Relaxed structures: PbSiO3

In PbSiO3, every Pb atom was replaced by Ca, Ge or Sn. Each began in the structure of PbSiO3, and the atoms and the lattice relaxed within its symmetry.

PbSiO3 (Pm-3m), relaxed in revPBE (SIESTA):
{"group": "Pm-3m", "cell": {"a": 3.778}, "sites": [["O", "3c", 0, 0.5, 0.5], ["Pb", "1a", 0, 0, 0], ["Si", "1b", 0.5, 0.5, 0.5]]}

CaSiO3 (Pm-3m), relaxed in PBE (VASP):
{"group": "Pm-3m", "cell": {"a": 3.609}, "sites": [["Ca", "1a", 0, 0, 0], ["O", "3c", 0, 0.5, 0.5], ["Si", "1b", 0.5, 0.5, 0.5]]}

CaSiO3 (Pm-3m), relaxed in PBEsol (GPAW):
{"group": "Pm-3m", "cell": {"a": 3.585}, "sites": [["Ca", "1a", 0, 0, 0], ["O", "3c", 0, 0.5, 0.5], ["Si", "1b", 0.5, 0.5, 0.5]]}

CaSiO3 (Pm-3m), relaxed in revPBE (SIESTA):
{"group": "Pm-3m", "cell": {"a": 3.638}, "sites": [["Ca", "1a", 0, 0, 0], ["O", "3c", 0, 0.5, 0.5], ["Si", "1b", 0.5, 0.5, 0.5]]}

GeSiO3 (Pm-3m), unstable to distortion according to a learned potential, relaxed in PBE (VASP):
{"group": "Pm-3m", "cell": {"a": 3.61}, "sites": [["Ge", "1a", 0, 0, 0], ["O", "3c", 0, 0.5, 0.5], ["Si", "1b", 0.5, 0.5, 0.5]]}

GeSiO3 (Pm-3m), unstable to distortion according to a learned potential, relaxed in PBEsol (GPAW):
{"group": "Pm-3m", "cell": {"a": 3.583}, "sites": [["Ge", "1a", 0, 0, 0], ["O", "3c", 0, 0.5, 0.5], ["Si", "1b", 0.5, 0.5, 0.5]]}

GeSiO3 (Pm-3m), unstable to distortion according to a learned potential, relaxed in r2SCAN (VASP):
{"group": "Pm-3m", "cell": {"a": 3.578}, "sites": [["Ge", "1a", 0, 0, 0], ["O", "3c", 0, 0.5, 0.5], ["Si", "1b", 0.5, 0.5, 0.5]]}

GeSiO3 (Pm-3m), unstable to distortion according to a learned potential, relaxed in revPBE (SIESTA):
{"group": "Pm-3m", "cell": {"a": 3.634}, "sites": [["Ge", "1a", 0, 0, 0], ["O", "3c", 0, 0.5, 0.5], ["Si", "1b", 0.5, 0.5, 0.5]]}

SnSiO3 (Pm-3m), unstable to distortion according to a learned potential, relaxed in PBEsol (GPAW):
{"group": "Pm-3m", "cell": {"a": 3.68}, "sites": [["O", "3c", 0, 0.5, 0.5], ["Si", "1b", 0.5, 0.5, 0.5], ["Sn", "1a", 0, 0, 0]]}

SnSiO3 (Pm-3m), unstable to distortion according to a learned potential, relaxed in r2SCAN (VASP):
{"group": "Pm-3m", "cell": {"a": 3.678}, "sites": [["O", "3c", 0, 0.5, 0.5], ["Si", "1b", 0.5, 0.5, 0.5], ["Sn", "1a", 0, 0, 0]]}

SnSiO3 (Pm-3m), unstable to distortion according to a learned potential, relaxed in revPBE (SIESTA):
{"group": "Pm-3m", "cell": {"a": 3.738}, "sites": [["O", "3c", 0, 0.5, 0.5], ["Si", "1b", 0.5, 0.5, 0.5], ["Sn", "1a", 0, 0, 0]]}

CaSiO3 (Pm-3m), held on the lattice of PbSiO3, relaxed in PBE (VASP):
{"group": "Pm-3m", "cell": {"a": 3.747}, "sites": [["Ca", "1a", 0, 0, 0], ["O", "3c", 0, 0.5, 0.5], ["Si", "1b", 0.5, 0.5, 0.5]]}

CaSiO3 (Pm-3m), held on the lattice of PbSiO3, relaxed in PBEsol (GPAW):
{"group": "Pm-3m", "cell": {"a": 3.712}, "sites": [["Ca", "1a", 0, 0, 0], ["O", "3c", 0, 0.5, 0.5], ["Si", "1b", 0.5, 0.5, 0.5]]}

CaSiO3 (Pm-3m), held on the lattice of PbSiO3, relaxed in r2SCAN (VASP):
{"group": "Pm-3m", "cell": {"a": 3.712}, "sites": [["Ca", "1a", 0, 0, 0], ["O", "3c", 0, 0.5, 0.5], ["Si", "1b", 0.5, 0.5, 0.5]]}

CaSiO3 (Pm-3m), held on the lattice of PbSiO3, relaxed in revPBE (SIESTA):
{"group": "Pm-3m", "cell": {"a": 3.778}, "sites": [["Ca", "1a", 0, 0, 0], ["O", "3c", 0, 0.5, 0.5], ["Si", "1b", 0.5, 0.5, 0.5]]}
